Relaxed structures from a DFT study of these cases:
- W on Ga's site with added H near the interface of amorphous Al2O3 on amorphous InGa3Zn2O8
- W on Ga's site near the interface of amorphous Al2O3 on amorphous InGa3Zn2O8

They can include metastable forms and reference structures, such as a clean host or a free molecule. Learned potentials proposed many of the starting structures, and made any amorphous part.

A periodic cell (Al52Ga29HIn10O158WZn20, charge +2, net moment 2 μB), relaxed in r2SCAN:
271
Lattice="11 0 0 0 11 0 0 0 25.3497" pbc="T T T"
Ga 8.39 3.924 0.159
O 7.821 9.339 0.237
In 2.468 3.907 0.3
O 0.293 9.974 0.252
Zn 3.558 0.871 0.544
Zn 7.313 0.24 0.664
Ga 5.528 5.094 0.925
O 5.927 7.082 0.852
Ga 9.584 9.151 0.933
O 3.691 5.466 1.036
Ga 3.191 7.262 1.021
O 8.935 5.51 1.072
O 5.774 3.115 1.176
O 1.415 7.802 1.241
In 10.938 6.22 1.277
O 8.988 2.82 1.492
O 3.402 10.177 1.485
Zn 10.958 2.951 1.581
O 0.333 1.058 1.655
O 2.987 2.391 1.657
Zn 1.549 9.912 1.812
O 8.898 10.602 2.091
O 6.083 0.354 2.344
O 0.691 4.524 2.392
O 9.863 7.869 2.43
Ga 6.057 2.208 2.695
Zn 8.351 6.407 2.733
O 3.923 7.797 2.669
O 5.97 5.4 2.786
Ga 5.664 7.255 2.753
Ga 4.378 10.476 2.958
Ga 10.248 0.455 3.051
Zn 8.9 3.571 3.212
O 7.245 7.902 3.316
Ga 2.887 2.164 3.449
In 7.403 9.917 3.541
O 0.458 9.956 3.469
O 4.689 2.664 3.947
O 1.109 6.754 3.912
Ga 10.964 8.164 3.903
O 3.112 0.412 3.957
O 7.298 2.545 3.998
O 9.946 1.976 4.101
Zn 4.816 4.729 4.113
Ga 1.188 4.822 4.149
O 8.929 5.205 4.143
Zn 2.99 7.102 4.294
O 5.407 9.801 4.295
O 1.702 2.882 4.581
O 3.052 5.112 4.77
O 8.805 10.749 4.817
Zn 1.674 10.639 4.929
Ga 8.324 1.531 5.198
O 4.812 7.231 5.234
O 2.647 8.907 5.423
Zn 0.049 2.468 5.739
Ga 5.515 2.502 5.669
Ga 4.542 8.979 5.679
O 6.005 4.349 5.79
O 10.772 8.315 5.796
O 0.449 4.589 5.869
In 8.093 4.735 5.952
O 0.304 0.315 6.116
O 6.606 1.057 6.116
O 8.849 2.796 6.495
In 2.492 4.026 6.619
In 9.676 9.945 6.619
Zn 5.137 6.022 6.652
Ga 1.433 8.328 6.748
O 7.5 9.299 6.71
O 4.039 2.454 6.795
Zn 10.79 6.04 6.981
O 4.753 10.032 7.194
O 8.965 5.942 7.358
O 1.544 6.673 7.47
O 1.151 2.56 7.551
H 7.303 6.864 7.612
W 6.651 10.564 7.577
Zn 1.35 0.561 7.715
O 6.358 6.911 7.836
O 3.885 5.138 7.888
O 8.557 0.366 7.976
O 1.743 9.611 8.011
Ga 4.354 1.798 8.476
In 8.024 2.374 8.488
O 9.873 9.261 8.618
O 6.099 1.243 8.698
O 7.004 4.176 8.725
Ga 3.486 9.701 8.664
O 3.138 0.528 8.938
Zn 2.822 6.573 8.954
Ga 5.264 4.563 9.111
O 4.059 8.08 9.09
Ga 0.304 2.865 9.166
Zn 8.702 5.328 9.226
O 6.461 9.818 9.419
O 0.102 0.931 9.546
O 9.595 3.439 9.5
Ga 9.503 10.829 9.698
O 4.358 3.073 9.798
In 6.023 7.745 9.785
O 1.571 4.018 9.892
O 10.466 6.377 9.895
Ga 9.604 7.986 9.919
O 7.994 7.054 10.128
O 5.028 5.881 10.311
Zn 1.673 0.191 10.353
O 8.285 1.113 10.487
Zn 6.436 0.396 10.617
Ga 2.937 3.312 10.941
O 2.285 6.791 10.891
O 9.74 9.481 11.114
O 2.744 9.794 11.054
In 0.635 5.406 11.259
O 2.322 1.675 11.533
In 9.16 2.599 11.715
Ga 4.094 6.339 11.831
O 5.269 0.964 12.024
Zn 7.741 6.321 11.972
Ga 2.117 8.35 11.983
O 10.941 3.557 12.098
O 5.923 7.38 12.098
O 8.143 4.466 12.159
O 3.355 4.592 12.196
Zn 3.6 0.108 12.368
O 10.247 1.019 12.864
Ga 1.023 1.415 12.888
Ga 9.777 9.106 12.932
O 0.564 8.316 13.035
O 3.434 7.58 13.083
O 8.41 7.836 13.112
O 0.574 5.651 13.345
Ga 6.133 1.771 13.426
Ga 6.636 8.378 13.53
O 1.985 10.912 13.469
O 7.982 2.061 13.608
O 5.949 3.604 13.644
Zn 4.094 4.046 13.837
Al 7.778 4.025 13.846
O 6.548 10.165 13.809
Al 0.123 4.039 13.893
O 1.336 2.73 14.053
Al 0.682 7.063 14.333
O 9.683 10.014 14.52
Ga 9.4 0.922 14.633
O 9.482 3.962 14.6
O 7.446 5.58 14.76
Al 3.727 7.514 14.909
O 4.182 5.696 15.004
O 5.757 7.615 15.058
O 5.472 1.364 15.159
O 3.407 9.312 15.151
Al 2.031 10.433 15.159
O 2.074 6.808 15.321
O 10.318 7.271 15.378
Al 6.45 10.873 15.392
O 3.267 3.417 15.554
Al 5.849 5.78 15.627
Al 8.741 6.488 15.7
Al 1.463 2.488 15.837
O 0.797 4.284 15.835
O 10.533 1.891 15.924
Al 2.506 5.12 15.857
O 8.045 0.383 15.96
O 2.289 0.928 16.04
Al 9.952 8.974 16.02
O 0.707 9.612 16.045
O 8.261 8.201 16.112
Al 4.776 2.693 16.205
Al 9.807 3.56 16.397
O 5.817 4.117 16.484
O 5.755 9.782 16.556
Al 6.609 8.198 16.747
Al 4.093 9.353 16.796
O 9.001 5.184 16.915
O 8.117 2.868 16.973
O 4.073 7.621 17
O 6.694 6.359 17.176
Al 7.344 4.421 17.363
Al 8.007 1.219 17.519
O 2.606 5.284 17.601
O 4.332 1.927 17.685
O 2.926 10.183 17.687
O 1.586 2.563 17.764
Al 1.181 9.6 17.779
Al 2.712 1.008 17.921
Al 2.905 6.951 18.145
O 10.233 9.107 18.094
O 10.362 3.473 18.219
O 6.574 0.605 18.347
O 1.444 7.934 18.257
Al 1.265 4.317 18.374
O 9.41 0.819 18.511
Al 10.97 1.799 18.531
O 6.912 8.517 18.477
O 0.948 0.205 18.566
O 0.191 5.697 18.68
Al 7.314 6.822 18.939
Al 9.52 5.039 19.004
Al 10.811 7.415 18.993
O 7.573 4.75 19.091
O 9.057 6.845 19.105
Al 5.16 1.527 19.217
Al 9.514 10.239 19.342
Al 6.436 10.037 19.383
O 4.782 9.318 19.636
O 3.422 0.911 19.69
O 3.553 6.773 19.753
O 2.02 4.202 20.049
O 6.004 2.87 20.131
O 6.035 6.414 20.099
O 0.542 1.895 20.24
O 8.021 10.065 20.229
Al 1.072 0.136 20.451
Al 6.198 4.668 20.504
O 5.732 0.409 20.623
Al 4.973 7.803 20.63
O 2.175 9.703 20.593
O 0.229 7.477 20.718
Al 3.85 10.437 20.676
O 9.789 4.712 20.769
Al 3.04 5.473 20.804
O 10.521 10.306 20.751
Al 1.426 3.001 21.227
O 4.468 4.607 21.418
Al 6.596 1.742 21.456
Al 1.8 8.122 21.543
Al 0.161 5.787 21.564
O 6.315 8.541 21.617
O 8.292 2.205 21.922
O 1.918 6.248 21.897
O 3.68 8.149 21.905
Al 7.695 9.498 21.879
O 7.236 4.8 22.011
Al 8.827 3.964 22.063
O 1.09 0.388 22.243
O 2.812 2.405 22.199
O 0.6 4.01 22.357
O 3.987 10.869 22.509
Al 4.225 3.355 22.647
Al 10.713 10.16 22.562
O 9.197 9.016 22.701
O 5.705 2.403 22.834
O 7.164 0.002 22.855
Al 2.562 0.81 22.995
O 10.202 6.033 23.025
O 0.893 8.826 23.045
Al 8.476 1.241 23.447
Al 6.664 5.71 23.425
Al 4.246 7.853 23.519
Al 5.448 10.7 23.531
O 5.109 6.371 23.6
Al 9.401 7.458 23.567
O 10.023 0.465 23.827
O 9.27 3.775 23.832
Al 0.007 4.267 23.966
O 7.712 7.049 23.953
O 5.437 9.056 24.19
O 4.114 3.416 24.412
O 2.112 0.687 24.65
Al 5.806 2.546 24.73
O 2.899 7.979 24.66
O 7.577 1.844 24.842
O 6.691 4.497 24.791
Al 1.078 8.438 24.796
O 5.253 0.785 24.925
O 0.51 2.764 24.983
O 0.989 5.292 25.034
Al 6.707 8.105 25
Al 0.39 0.864 25.138
O 10.293 7.785 25.066

A periodic cell (Al52Ga29HIn10O158WZn20, charge +4), relaxed in HSE06:
271
Lattice="11 0 0 0 11 0 0 0 25.3497" pbc="T T T"
Ga 8.395 3.921 0.148
In 2.489 3.869 0.231
O 7.801 9.317 0.258
O 0.298 9.964 0.261
Zn 3.568 0.85 0.518
Zn 7.16 0.181 0.555
O 5.928 7.062 0.795
Ga 5.527 5.069 0.885
Ga 9.579 9.141 0.931
O 3.694 5.427 0.996
Ga 3.182 7.213 0.993
O 8.933 5.504 1.072
O 5.794 3.089 1.162
In 10.922 6.212 1.248
O 1.417 7.775 1.236
O 8.989 2.832 1.498
Zn 10.965 2.981 1.524
O 3.421 10.19 1.518
O 0.341 1.083 1.621
O 2.995 2.391 1.643
Zn 1.571 9.866 1.787
O 8.929 10.545 2.132
O 6.097 0.345 2.349
O 0.607 4.547 2.448
O 9.888 7.846 2.454
O 3.93 7.741 2.644
Ga 6.087 2.196 2.679
O 5.973 5.395 2.743
Zn 8.366 6.395 2.741
Ga 5.681 7.247 2.655
Ga 10.282 0.457 2.984
Ga 4.396 10.503 2.975
Zn 8.911 3.542 3.221
O 7.231 7.892 3.292
Ga 2.91 2.165 3.427
In 7.42 9.895 3.507
O 0.484 9.965 3.464
O 4.716 2.652 3.94
Ga 10.994 8.176 3.905
O 3.138 0.431 3.98
O 1.147 6.781 4.005
O 9.945 1.917 4.111
O 7.274 2.484 4.055
Zn 4.844 4.711 4.072
Ga 1.203 4.846 4.154
O 8.896 5.17 4.156
Zn 3.032 7.09 4.294
O 5.423 9.787 4.287
O 1.738 2.869 4.588
O 3.083 5.078 4.751
Zn 1.674 10.654 4.917
O 8.735 10.706 4.886
Ga 8.354 1.495 5.211
O 4.762 7.246 5.298
O 2.658 8.98 5.502
Ga 5.561 2.492 5.648
Zn 0.089 2.443 5.712
Ga 4.539 8.996 5.674
O 6.034 4.338 5.786
O 10.794 8.357 5.806
O 0.5 4.568 5.88
In 8.108 4.712 5.958
O 0.302 0.313 6.141
O 6.624 1.045 6.225
O 8.832 2.778 6.502
In 2.537 3.953 6.555
Zn 5.15 5.997 6.643
In 9.678 9.943 6.632
O 4.087 2.414 6.791
Ga 1.446 8.344 6.775
O 7.503 9.322 6.791
Zn 10.832 6.015 6.984
O 4.925 10.099 7.125
O 8.994 5.899 7.352
O 1.55 6.706 7.513
O 1.187 2.559 7.566
H 7.325 6.836 7.61
W 6.619 10.57 7.621
Zn 1.333 0.547 7.742
O 3.886 5.082 7.842
O 6.381 6.891 7.82
O 8.499 0.386 7.981
O 1.614 9.587 8.11
Ga 4.325 1.754 8.478
In 8.026 2.391 8.496
O 9.8 9.3 8.637
O 6.079 1.236 8.755
O 6.98 4.158 8.754
Zn 2.897 6.539 8.943
O 3.099 0.498 8.954
O 4.107 8.149 8.977
Ga 0.302 2.905 9.145
Ga 5.237 4.529 9.107
Ga 3.156 9.619 9.104
Zn 8.712 5.339 9.23
O 6.538 9.844 9.364
O 0.076 0.972 9.542
O 9.597 3.457 9.468
In 6.023 7.711 9.749
Ga 9.503 10.85 9.726
O 4.312 3.054 9.781
O 1.556 4.025 9.928
O 10.438 6.41 9.944
Ga 9.582 8.014 9.939
O 7.976 7.068 10.122
O 4.902 5.918 10.214
Zn 1.633 0.366 10.442
O 8.306 1.142 10.494
Zn 6.457 0.476 10.64
O 2.282 6.828 10.881
Ga 2.935 3.346 10.967
O 2.639 9.793 10.992
O 9.733 9.502 11.125
In 0.622 5.431 11.274
O 2.353 1.714 11.619
In 9.176 2.61 11.76
Ga 4.099 6.368 11.835
O 5.281 0.967 12.049
Zn 7.753 6.33 11.984
O 5.887 7.376 12.049
Ga 2.08 8.337 12.021
O 10.93 3.591 12.108
O 8.132 4.468 12.151
O 3.407 4.618 12.192
Zn 3.628 0.161 12.481
O 10.269 1.021 12.869
Ga 1.033 1.407 12.976
O 0.534 8.318 13.04
Ga 9.751 9.117 12.95
O 3.434 7.62 13.079
O 8.364 7.876 13.068
O 0.575 5.67 13.34
Ga 6.15 1.782 13.46
Ga 6.598 8.38 13.527
O 2.009 10.883 13.479
O 7.995 2.057 13.59
O 5.964 3.607 13.642
Al 7.779 4.047 13.849
O 6.501 10.165 13.809
Al 0.121 4.064 13.916
Zn 4.116 4.07 13.858
O 1.347 2.763 14.062
Al 0.662 7.068 14.354
O 9.672 10.026 14.528
O 9.472 3.969 14.597
Ga 9.389 0.93 14.653
O 7.443 5.603 14.748
Al 3.723 7.524 14.932
O 4.181 5.711 15.004
O 5.748 7.618 15.049
O 5.459 1.367 15.16
O 3.425 9.319 15.162
Al 2.046 10.425 15.204
O 2.069 6.814 15.31
O 10.286 7.276 15.37
Al 6.43 10.866 15.402
O 3.271 3.433 15.557
Al 5.848 5.79 15.632
Al 8.713 6.498 15.736
O 0.792 4.304 15.818
O 8.022 0.4 15.949
O 10.524 1.909 15.901
Al 1.455 2.513 15.85
Al 2.501 5.13 15.861
O 2.274 0.95 16.025
Al 9.944 8.977 16.031
O 0.701 9.603 16.039
O 8.254 8.219 16.115
Al 4.769 2.703 16.22
Al 9.79 3.559 16.403
O 5.819 4.124 16.477
O 5.752 9.774 16.565
Al 6.613 8.203 16.765
Al 4.095 9.345 16.824
O 8.993 5.178 16.914
O 8.109 2.867 16.976
O 4.057 7.613 16.991
O 6.708 6.366 17.163
Al 7.342 4.418 17.366
Al 7.994 1.217 17.523
O 2.588 5.289 17.6
O 2.896 10.192 17.648
O 4.325 1.925 17.686
O 1.576 2.57 17.759
Al 1.161 9.598 17.78
Al 2.701 1.013 17.92
Al 2.891 6.95 18.147
O 10.231 9.111 18.081
O 10.359 3.477 18.216
O 1.435 7.935 18.262
O 6.568 0.596 18.35
Al 1.262 4.319 18.386
O 9.412 0.824 18.491
Al 10.965 1.805 18.536
O 6.9 8.502 18.492
O 0.94 0.209 18.561
O 0.19 5.693 18.703
Al 9.519 5.04 19.014
Al 7.315 6.812 18.95
Al 10.809 7.411 19.003
O 7.567 4.758 19.09
O 9.058 6.842 19.095
Al 5.158 1.511 19.215
Al 9.524 10.252 19.328
Al 6.432 10.022 19.408
O 4.758 9.32 19.596
O 3.419 0.898 19.678
O 3.564 6.765 19.741
O 2.032 4.2 20.045
O 6.007 2.861 20.124
O 6.041 6.411 20.114
O 0.548 1.897 20.236
O 8.036 10.079 20.211
Al 1.07 0.137 20.443
Al 6.195 4.661 20.503
O 5.734 0.4 20.623
Al 4.968 7.808 20.602
O 2.163 9.697 20.585
O 0.221 7.474 20.725
O 10.522 10.306 20.74
Al 3.835 10.422 20.659
O 9.782 4.718 20.78
Al 3.051 5.47 20.797
Al 1.435 3.001 21.219
Al 6.613 1.735 21.434
O 4.474 4.595 21.416
Al 1.797 8.117 21.534
Al 0.173 5.782 21.553
O 6.307 8.603 21.552
O 8.303 2.196 21.917
O 1.928 6.252 21.879
O 3.683 8.153 21.887
Al 7.715 9.504 21.853
O 7.234 4.779 22.007
Al 8.826 3.949 22.058
O 1.085 0.382 22.234
O 2.812 2.397 22.193
O 0.614 4.018 22.343
Al 10.717 10.154 22.547
O 3.979 10.864 22.488
Al 4.242 3.323 22.619
O 9.203 9.01 22.688
O 5.713 2.366 22.819
O 7.186 10.992 22.846
Al 2.559 0.801 22.973
O 10.252 6.03 23.046
O 0.889 8.82 23.044
Al 8.488 1.233 23.437
Al 6.671 5.702 23.408
Al 9.424 7.455 23.547
Al 4.243 7.859 23.501
Al 5.457 10.694 23.465
O 5.133 6.394 23.586
O 10.033 0.456 23.822
O 9.277 3.784 23.828
Al 0.009 4.302 23.939
O 7.73 7.042 23.914
O 5.447 9.059 24.153
O 4.14 3.385 24.387
O 2.122 0.682 24.634
Al 5.831 2.53 24.702
O 2.902 7.974 24.657
O 7.588 1.837 24.829
O 6.694 4.488 24.778
Al 1.077 8.434 24.787
O 5.287 0.748 24.909
Al 6.709 8.089 24.946
O 0.532 2.77 24.956
Al 0.399 0.862 25.11
O 0.999 5.268 25.058
O 10.287 7.788 25.067

A periodic cell (Al52Ga29HIn10O158WZn20, charge +3, net moment 1 μB), relaxed in HSE06:
271
Lattice="11 0 0 0 11 0 0 0 25.3497" pbc="T T T"
In 2.485 3.876 0.234
Ga 8.4 3.959 0.151
O 7.803 9.323 0.248
O 0.293 9.97 0.256
Zn 3.562 0.862 0.526
Zn 7.192 0.195 0.592
O 5.928 7.066 0.801
Ga 5.522 5.078 0.893
Ga 9.574 9.148 0.932
O 3.688 5.437 0.987
Ga 3.178 7.223 0.994
O 8.929 5.538 1.073
O 5.778 3.102 1.157
O 1.413 7.785 1.231
In 10.925 6.221 1.262
O 8.997 2.862 1.482
Zn 10.969 2.981 1.531
O 3.411 10.204 1.527
O 0.322 1.081 1.621
O 2.98 2.399 1.648
Zn 1.56 9.889 1.79
O 8.905 10.567 2.119
O 6.085 0.367 2.358
O 0.605 4.552 2.447
O 9.879 7.866 2.445
O 3.922 7.747 2.638
Ga 6.076 2.223 2.684
Ga 5.671 7.257 2.668
O 5.957 5.405 2.751
Zn 8.362 6.414 2.752
Ga 10.258 0.469 3
Ga 4.387 10.528 2.984
Zn 8.916 3.564 3.218
O 7.225 7.914 3.28
Ga 2.898 2.187 3.438
In 7.407 9.914 3.528
O 0.468 9.977 3.455
O 4.703 2.676 3.94
Ga 10.982 8.187 3.9
O 3.127 0.451 3.988
O 7.298 2.538 4.003
O 1.124 6.78 3.974
O 9.937 1.942 4.105
Zn 4.835 4.742 4.103
Ga 1.192 4.847 4.164
O 8.89 5.194 4.163
Zn 3.013 7.106 4.289
O 5.412 9.795 4.285
O 1.714 2.891 4.58
O 3.065 5.1 4.773
Zn 1.665 10.655 4.917
O 8.744 10.736 4.863
Ga 8.314 1.524 5.201
O 4.779 7.247 5.275
O 2.643 8.938 5.426
Zn 0.066 2.453 5.725
Ga 5.519 2.51 5.661
Ga 4.536 8.998 5.669
O 6.011 4.354 5.79
O 10.771 8.375 5.785
O 0.485 4.584 5.892
In 8.085 4.721 5.962
O 0.293 0.324 6.125
O 6.595 1.074 6.14
O 8.824 2.792 6.495
In 2.51 3.995 6.599
In 9.66 9.961 6.632
Zn 5.119 6.027 6.665
Ga 1.423 8.352 6.734
O 4.057 2.461 6.803
O 7.497 9.302 6.771
Zn 10.803 6.015 7.013
O 4.767 10.04 7.183
O 8.969 5.908 7.355
O 1.519 6.725 7.497
O 1.164 2.568 7.567
H 7.289 6.847 7.634
W 6.651 10.581 7.595
Zn 1.327 0.569 7.732
O 3.862 5.125 7.879
O 6.349 6.878 7.863
O 8.554 0.38 7.992
O 1.753 9.634 7.989
Ga 4.36 1.803 8.485
In 8.025 2.379 8.5
O 9.87 9.279 8.625
Ga 3.493 9.713 8.626
O 6.104 1.251 8.713
O 6.982 4.159 8.736
O 3.155 0.526 8.94
Zn 2.822 6.594 8.964
Ga 5.247 4.57 9.118
O 4.056 8.107 9.09
Ga 0.308 2.864 9.181
Zn 8.688 5.33 9.234
O 6.449 9.826 9.428
O 0.123 0.929 9.546
O 9.598 3.433 9.476
Ga 9.516 10.84 9.713
O 4.332 3.085 9.789
In 6.011 7.755 9.792
O 1.554 4.014 9.924
O 10.442 6.39 9.923
Ga 9.584 8 9.925
O 7.979 7.063 10.124
O 4.988 5.905 10.288
Zn 1.707 0.203 10.37
O 8.306 1.126 10.495
Zn 6.454 0.398 10.636
O 2.271 6.787 10.903
Ga 2.929 3.314 10.96
O 9.731 9.485 11.116
O 2.733 9.791 11.091
In 0.614 5.415 11.271
O 2.317 1.68 11.553
In 9.16 2.594 11.755
Ga 4.086 6.339 11.837
O 5.282 0.958 12.042
Zn 7.731 6.323 11.98
Ga 2.115 8.341 12.005
O 10.916 3.579 12.1
O 5.908 7.381 12.089
O 8.127 4.459 12.16
O 3.39 4.586 12.196
Zn 3.617 0.088 12.398
O 10.264 1.029 12.878
Ga 1.041 1.402 12.93
Ga 9.771 9.095 12.94
O 0.552 8.302 13.033
O 3.431 7.568 13.093
O 8.39 7.849 13.094
O 0.572 5.649 13.345
Ga 6.139 1.768 13.448
Ga 6.621 8.374 13.537
O 2.003 10.913 13.501
O 7.986 2.053 13.601
O 5.957 3.595 13.661
O 6.527 10.157 13.822
Al 0.116 4.041 13.902
Al 7.775 4.027 13.853
Zn 4.108 4.056 13.855
O 1.337 2.745 14.056
Al 0.675 7.055 14.34
O 9.682 10.013 14.519
Ga 9.402 0.92 14.643
O 9.475 3.959 14.603
O 7.447 5.582 14.765
Al 3.721 7.504 14.929
O 4.184 5.694 15.019
O 5.758 7.608 15.064
O 5.472 1.36 15.169
O 3.412 9.302 15.159
Al 2.041 10.427 15.192
O 2.068 6.796 15.319
O 10.303 7.267 15.369
Al 6.444 10.865 15.405
O 3.269 3.417 15.561
Al 5.851 5.778 15.638
Al 8.73 6.487 15.722
Al 1.457 2.494 15.844
O 0.792 4.283 15.837
O 10.531 1.895 15.917
Al 2.501 5.114 15.867
O 8.04 0.388 15.956
O 2.281 0.936 16.047
Al 9.953 8.968 16.016
O 0.704 9.603 16.048
O 8.264 8.203 16.12
Al 4.775 2.693 16.216
Al 9.808 3.557 16.402
O 5.822 4.114 16.491
O 5.755 9.771 16.565
Al 6.614 8.194 16.755
Al 4.094 9.339 16.808
O 9.005 5.178 16.92
O 8.122 2.865 16.98
O 4.062 7.609 16.996
O 6.707 6.356 17.175
Al 7.351 4.416 17.364
Al 8.009 1.216 17.519
O 2.591 5.281 17.606
O 4.332 1.921 17.689
O 2.912 10.179 17.667
O 1.582 2.56 17.767
Al 1.172 9.592 17.782
Al 2.709 1.005 17.921
Al 2.896 6.944 18.146
O 10.238 9.102 18.095
O 10.367 3.474 18.224
O 6.579 0.598 18.349
O 1.441 7.929 18.267
Al 1.258 4.312 18.381
O 9.417 0.819 18.501
Al 10.974 1.798 18.532
O 6.903 8.501 18.485
O 0.947 0.201 18.568
O 0.193 5.691 18.71
Al 7.316 6.811 18.943
Al 9.521 5.037 19.012
Al 10.809 7.412 19.002
O 7.572 4.749 19.091
O 9.058 6.838 19.103
Al 5.165 1.511 19.215
Al 9.526 10.244 19.333
Al 6.438 10.025 19.39
O 4.774 9.316 19.617
O 3.428 0.897 19.684
O 3.567 6.763 19.744
O 2.031 4.197 20.046
O 6.009 2.861 20.129
O 6.045 6.408 20.111
O 0.549 1.892 20.238
O 8.034 10.064 20.213
Al 1.071 0.134 20.447
Al 6.201 4.66 20.499
O 5.743 0.4 20.622
Al 4.976 7.803 20.613
O 2.168 9.698 20.592
O 0.222 7.477 20.726
O 10.521 10.307 20.747
Al 3.842 10.421 20.664
O 9.781 4.716 20.782
Al 3.05 5.468 20.794
Al 1.433 3 21.22
Al 6.612 1.734 21.44
O 4.473 4.595 21.415
Al 1.798 8.117 21.535
Al 0.171 5.783 21.55
O 6.312 8.573 21.586
O 8.3 2.198 21.925
O 1.927 6.25 21.877
O 3.682 8.15 21.891
Al 7.708 9.497 21.858
O 7.233 4.781 22.009
Al 8.824 3.952 22.061
O 1.087 0.381 22.239
O 2.812 2.396 22.193
O 0.614 4.017 22.345
O 3.984 10.866 22.493
Al 4.24 3.325 22.62
Al 10.716 10.155 22.551
O 9.201 9.012 22.691
O 5.713 2.369 22.823
O 7.181 10.991 22.846
Al 2.56 0.801 22.978
O 10.251 6.035 23.042
O 0.888 8.82 23.044
Al 8.48 1.229 23.443
Al 6.667 5.707 23.409
Al 4.245 7.862 23.504
Al 5.456 10.698 23.483
O 5.128 6.394 23.588
Al 9.422 7.458 23.551
O 10.029 0.46 23.822
O 9.276 3.795 23.83
Al 0.01 4.303 23.941
O 7.729 7.043 23.919
O 5.442 9.062 24.165
O 4.134 3.39 24.386
O 2.119 0.684 24.637
Al 5.828 2.532 24.709
O 2.9 7.98 24.656
O 7.582 1.83 24.834
O 6.695 4.497 24.78
Al 1.073 8.438 24.789
O 5.277 0.756 24.916
O 0.534 2.773 24.955
Al 6.709 8.092 24.953
Al 0.394 0.867 25.113
O 0.992 5.273 25.06
O 10.287 7.793 25.066
